Relaxed structures: P213 PtAl(100) on P21/c MoO2(010)

6 cells of PtAl(100) on 5 of MoO2(010), with [001] along [201]; the film is strained by −1.7% and −3.6% in the plane and +2.8% along its normal. The learned potential PET-MAD placed the film on the substrate, for up to three pairs of terminations. DFT then relaxed up to 6 Å on each side of the interface, with the rest of the substrate held and the rest of the film rigid, and the same atoms of each slab alone.

The interface (60 Al, 50 Mo, 100 O and 60 Pt atoms), relaxed in r2SCAN+rVV10:
270
Lattice="-8.2324 4.8711 0 -11.2041 -9.7422 0 0 0 38.4" pbc="T T F"
O -19.275 -4.861 6.927
O -13.741 -4.861 6.927
O -8.208 -4.861 6.927
O -10.906 0.01 6.927
O -5.372 0.01 6.927
O -12.059 -7.04 7.221
O -14.758 -2.168 7.221
O -9.224 -2.168 7.221
O -3.69 -2.168 7.221
O -6.389 2.703 7.221
Mo -11.833 -8.647 8.274
Mo -14.531 -3.776 8.274
Mo -8.997 -3.776 8.274
Mo -11.696 1.095 8.274
Mo -6.162 1.095 8.274
Mo -13.171 -5.977 8.37
Mo -7.637 -5.977 8.37
Mo -10.336 -1.106 8.37
Mo -4.802 -1.106 8.37
Mo -7.501 3.765 8.37
O -13.503 -7.804 9.139
O -16.201 -2.933 9.139
O -10.668 -2.933 9.139
O -5.134 -2.933 9.139
O -7.832 1.938 9.139
O -14.912 -5.506 9.204
O -9.378 -5.506 9.204
O -12.076 -0.635 9.204
O -6.543 -0.635 9.204
O -1.009 -0.635 9.204
O -10.751 -7.91 9.596
O -13.45 -3.039 9.596
O -7.916 -3.039 9.596
O -10.615 1.832 9.596
O -5.081 1.832 9.596
O -17.537 -5.31 9.668
O -12.004 -5.31 9.668
O -6.47 -5.31 9.668
O -9.168 -0.439 9.668
O -3.635 -0.439 9.668
Mo -17.376 -3.488 10.689
Mo -11.842 -3.488 10.689
Mo -6.308 -3.488 10.689
Mo -9.007 1.383 10.689
Mo -3.473 1.383 10.689
Mo -15.984 -6.263 10.75
Mo -10.45 -6.263 10.75
Mo -13.149 -1.392 10.75
Mo -7.615 -1.392 10.75
Mo -2.081 -1.392 10.75
O -15.801 -4.432 11.631
O -10.267 -4.432 11.631
O -12.966 0.439 11.631
O -7.432 0.439 11.631
O -1.898 0.44 11.631
O -14.352 -6.707 11.744
O -8.818 -6.707 11.744
O -11.517 -1.836 11.744
O -5.983 -1.836 11.744
O -8.682 3.035 11.744
O -11.696 -6.868 12.137
O -18.48 -4.286 12.05
O -12.946 -4.286 12.05
O -7.413 -4.286 12.05
O -14.395 -1.997 12.137
O -8.861 -1.997 12.137
O -3.327 -1.997 12.137
O -10.111 0.585 12.05
O -4.577 0.585 12.05
O -6.026 2.874 12.137
Mo -11.873 -8.703 13.092
Mo -14.572 -3.832 13.092
Mo -9.038 -3.832 13.092
Mo -11.737 1.039 13.092
Mo -6.203 1.039 13.092
Mo -13.234 -5.91 13.168
Mo -7.7 -5.91 13.168
Mo -10.399 -1.039 13.168
Mo -4.865 -1.039 13.168
Mo -7.563 3.832 13.168
O -10.602 -2.89 14.045
O -13.434 -7.755 14.071
O -9.357 -5.491 14.148
O -16.112 -2.876 14.054
O -5.063 -2.885 14.071
O -12.078 -0.629 14.137
O -7.763 1.989 14.092
O -14.892 -5.486 14.158
O -6.522 -0.62 14.174
O -0.978 -0.619 14.187
O -10.757 -7.904 14.501
O -13.48 -3.065 14.518
O -7.941 -3.045 14.531
O -5.098 1.813 14.525
O -17.526 -5.314 14.588
O -12.01 -5.328 14.61
O -6.489 -5.323 14.619
O -9.189 -0.451 14.64
O -3.647 -0.457 14.641
O -10.639 1.812 14.553
Mo -11.812 -3.473 15.484
Mo -6.289 -3.461 15.531
Mo -17.324 -3.443 15.484
Mo -8.984 1.409 15.539
Mo -3.441 1.407 15.505
Mo -15.973 -6.268 15.574
Mo -10.417 -6.262 15.574
Mo -13.156 -1.411 15.569
Mo -7.604 -1.405 15.61
Mo -2.069 -1.412 15.633
O -15.719 -4.388 16.441
O -10.167 -4.382 16.383
O -12.876 0.463 16.398
O -7.355 0.495 16.445
O -1.823 0.485 16.439
O -11.446 -1.808 16.498
O -14.301 -6.686 16.58
O -8.764 -6.693 16.604
O -5.947 -1.831 16.635
O -8.64 3.032 16.69
O -18.399 -4.215 16.908
O -12.856 -4.229 17.001
O -7.323 -4.234 17.018
O -11.601 -6.751 17.128
O -14.332 -1.915 17.127
O -9.985 0.594 17.109
O -4.497 0.667 17.086
O -5.954 3 17.087
O -8.799 -1.952 17.151
O -3.254 -1.926 17.174
Mo -11.882 -8.643 17.793
Mo -14.595 -3.822 17.836
Mo -11.783 0.973 17.817
Mo -6.24 1.068 17.818
Mo -9.103 -3.846 17.852
Mo -13.317 -5.859 18.01
Mo -10.534 -1.099 18.019
Mo -7.574 3.997 18.03
Mo -7.778 -5.825 18.086
Mo -4.919 -0.979 18.111
O -10.815 -3.188 18.73
O -12.38 -0.727 18.758
O -13.344 -7.8 18.891
O -15.085 -5.386 18.946
O -4.887 -2.96 18.861
O -6.867 -0.527 18.853
O -9.623 -5.367 18.956
O -15.974 -2.875 18.989
O -1.09 -0.331 19.033
O -7.117 2.245 19.172
Al -10.933 -4.622 20.036
Al -8.027 -0.882 20.185
Al -2.224 0.669 20.208
Pt -17.437 -4.157 20.325
Pt -6.722 -4.82 20.509
Al -12.678 -1.115 20.488
Pt -12.719 -6.288 20.642
Al -4.686 -3.183 20.625
Al -15.267 -2.399 20.614
Pt -10.232 -2.082 20.592
Al -6.345 3.117 20.632
Pt -4.213 -0.668 20.697
Al -15.06 -5.253 20.763
Pt -8.376 1.52 20.91
Pt -13.153 -3.537 21.3
Al -10.83 -7.595 21.516
Pt -10.875 0.483 21.503
Al -10.379 2.988 21.462
Al -8.472 -3.472 21.605
Pt -4.21 2.136 21.576
Pt -8.937 -6.048 21.733
Al -6.148 0.549 21.734
Pt -8.323 4.466 21.691
Pt -6.51 -1.994 21.802
Pt -10.578 -3.983 22.929
Pt -12.901 -8.072 22.955
Al -12.565 -5.528 23.015
Al -10.192 -1.482 23.034
Pt -16.931 -5.643 23.073
Al -6.014 -4.059 23.117
Al -16.6 -3.2 23.062
Pt -14.587 -1.644 23.073
Al -3.665 0.107 23.142
Pt -4.018 -2.421 23.156
Pt -8.178 -0.011 23.237
Al -7.776 2.51 23.177
Al -12.565 -2.828 23.934
Al -10.821 -9.301 24.043
Al -14.9 -6.858 24.002
Pt -10.509 -6.781 24.044
Al -10.231 1.209 24.044
Al -8.477 -5.257 24.063
Pt -14.552 -4.36 24.102
Pt -8.132 -2.751 24.098
Al -6.087 -1.203 24.147
Pt -1.616 -1.1 24.066
Pt -12.225 -0.319 24.107
Pt -5.697 1.334 24.144
Al -10.934 -4.737 25.537
Pt -12.931 -6.304 25.615
Pt -6.465 -4.694 25.635
Pt -17.049 -3.864 25.599
Al -4.456 -3.142 25.613
Al -15.042 -2.314 25.577
Pt -10.597 -2.264 25.619
Al -8.594 -0.709 25.635
Pt -4.069 -0.626 25.649
Al -2.078 0.957 25.553
Pt -8.215 1.815 25.639
Al -6.204 3.392 25.591
Al -10.874 -7.514 26.555
Pt -8.886 -5.967 26.562
Al -14.99 -5.079 26.555
Pt -13.003 -3.531 26.562
Al -8.511 -3.455 26.555
Pt -6.524 -1.908 26.562
Al -12.628 -1.02 26.555
Pt -10.64 0.528 26.562
Al -6.149 0.604 26.555
Pt -4.161 2.152 26.562
Al -10.265 3.04 26.555
Pt -8.277 4.587 26.562
Pt -12.878 -8.061 28.099
Pt -16.994 -5.625 28.099
Al -12.52 -5.553 28.107
Pt -10.515 -4.002 28.099
Al -6.041 -3.93 28.107
Al -16.637 -3.118 28.107
Pt -4.036 -2.378 28.099
Pt -14.631 -1.566 28.099
Al -10.158 -1.494 28.107
Pt -8.152 0.058 28.099
Al -3.679 0.13 28.107
Al -7.795 2.565 28.107
Pt -10.443 -6.757 28.989
Pt -14.559 -4.322 28.989
Pt -8.08 -2.698 28.989
Pt -1.601 -1.074 28.989
Pt -12.196 -0.262 28.989
Pt -5.717 1.361 28.989
Al -10.795 -9.277 29.067
Al -14.911 -6.841 29.067
Al -8.432 -5.217 29.067
Al -12.549 -2.782 29.067
Al -6.07 -1.158 29.067
Al -10.186 1.278 29.067
Pt -12.895 -6.269 30.596
Pt -6.416 -4.646 30.596
Pt -17.011 -3.834 30.596
Pt -10.532 -2.21 30.596
Pt -4.053 -0.586 30.596
Pt -8.17 1.849 30.596
Al -10.904 -4.715 30.692
Al -4.426 -3.091 30.692
Al -15.021 -2.28 30.692
Al -8.542 -0.656 30.692
Al -2.063 0.968 30.692
Al -6.179 3.404 30.692
Al -10.877 -7.517 31.501
Pt -8.898 -5.935 31.457
Al -14.994 -5.081 31.501
Pt -13.015 -3.499 31.457
Al -8.515 -3.457 31.501
Pt -6.536 -1.875 31.457
Al -12.631 -1.022 31.501
Pt -10.652 0.56 31.457
Al -6.152 0.602 31.501
Pt -4.173 2.184 31.457
Al -10.268 3.038 31.501
Pt -8.289 4.619 31.457

The strained slab of P213 PtAl(100) alone (60 Al and 60 Pt atoms), relaxed in r2SCAN+rVV10:
120
Lattice="-8.2324 4.8711 0 -11.2041 -9.7422 0 0 0 24" pbc="T T F"
Pt -12.91 -6.326 6.628
Al -10.963 -4.779 6.595
Pt -6.432 -4.702 6.628
Pt -17.027 -3.89 6.627
Al -4.485 -3.155 6.594
Al -15.08 -2.343 6.595
Pt -10.548 -2.266 6.628
Al -8.601 -0.72 6.595
Pt -4.069 -0.642 6.628
Al -2.122 0.904 6.594
Pt -8.185 1.793 6.628
Al -6.238 3.34 6.594
Al -10.87 -7.51 7.357
Al -14.986 -5.074 7.357
Al -8.507 -3.451 7.358
Al -12.623 -1.015 7.357
Al -6.144 0.609 7.357
Al -10.261 3.044 7.357
Pt -8.899 -5.955 7.501
Pt -13.015 -3.519 7.501
Pt -6.536 -1.895 7.502
Pt -10.653 0.54 7.501
Pt -4.174 2.164 7.501
Pt -8.29 4.599 7.502
Al -12.519 -5.577 9.022
Al -6.04 -3.954 9.022
Al -16.635 -3.142 9.022
Al -10.157 -1.518 9.022
Al -3.678 0.106 9.022
Al -7.794 2.541 9.022
Pt -12.866 -8.096 9.081
Pt -16.982 -5.66 9.081
Pt -10.503 -4.036 9.081
Pt -4.024 -2.413 9.08
Pt -14.619 -1.601 9.081
Pt -8.14 0.023 9.081
Al -10.809 -9.329 9.974
Al -14.926 -6.893 9.974
Pt -10.454 -6.813 9.967
Al -8.447 -5.269 9.974
Pt -14.57 -4.377 9.967
Al -12.563 -2.834 9.974
Pt -8.091 -2.754 9.967
Al -6.084 -1.21 9.974
Pt -1.613 -1.13 9.967
Pt -12.208 -0.318 9.967
Al -10.2 1.225 9.974
Pt -5.729 1.306 9.967
Pt -12.926 -6.329 11.536
Al -10.93 -4.775 11.532
Pt -6.447 -4.705 11.536
Pt -17.042 -3.893 11.536
Al -4.451 -3.151 11.532
Al -15.046 -2.339 11.532
Pt -10.563 -2.269 11.536
Al -8.568 -0.716 11.532
Pt -4.084 -0.646 11.536
Al -2.089 0.908 11.532
Pt -8.201 1.79 11.536
Al -6.205 3.343 11.532
Al -10.873 -7.538 12.469
Pt -8.885 -5.99 12.475
Al -14.989 -5.102 12.469
Pt -13.002 -3.555 12.475
Al -8.51 -3.479 12.469
Pt -6.523 -1.931 12.475
Al -12.626 -1.043 12.469
Pt -10.639 0.505 12.475
Al -6.148 0.581 12.469
Pt -4.16 2.128 12.475
Al -10.264 3.016 12.469
Pt -8.276 4.564 12.475
Pt -12.877 -8.084 14.012
Pt -16.993 -5.649 14.012
Al -12.519 -5.577 14.02
Pt -10.514 -4.025 14.012
Al -6.04 -3.953 14.02
Al -16.635 -3.141 14.02
Pt -4.035 -2.401 14.012
Pt -14.63 -1.589 14.012
Al -10.156 -1.517 14.02
Pt -8.151 0.034 14.012
Al -3.678 0.106 14.02
Al -7.794 2.542 14.02
Pt -10.441 -6.78 14.903
Pt -14.558 -4.345 14.903
Pt -8.079 -2.721 14.903
Pt -1.6 -1.097 14.903
Pt -12.195 -0.286 14.903
Pt -5.716 1.338 14.903
Al -10.794 -9.3 14.98
Al -14.91 -6.864 14.98
Al -8.431 -5.241 14.98
Al -12.548 -2.805 14.98
Al -6.069 -1.181 14.98
Al -10.185 1.254 14.98
Pt -12.894 -6.293 16.509
Pt -6.415 -4.669 16.509
Pt -17.01 -3.857 16.509
Pt -10.531 -2.233 16.509
Pt -4.052 -0.61 16.509
Pt -8.168 1.826 16.509
Al -10.903 -4.738 16.606
Al -4.424 -3.115 16.606
Al -15.019 -2.303 16.606
Al -8.54 -0.679 16.606
Al -2.062 0.945 16.606
Al -6.178 3.38 16.606
Al -10.876 -7.54 17.415
Pt -8.897 -5.958 17.37
Al -14.992 -5.104 17.415
Pt -13.013 -3.522 17.37
Al -8.514 -3.481 17.415
Pt -6.535 -1.899 17.37
Al -12.63 -1.045 17.415
Pt -10.651 0.537 17.37
Al -6.151 0.579 17.415
Pt -4.172 2.16 17.37
Al -10.267 3.014 17.415
Pt -8.288 4.596 17.37
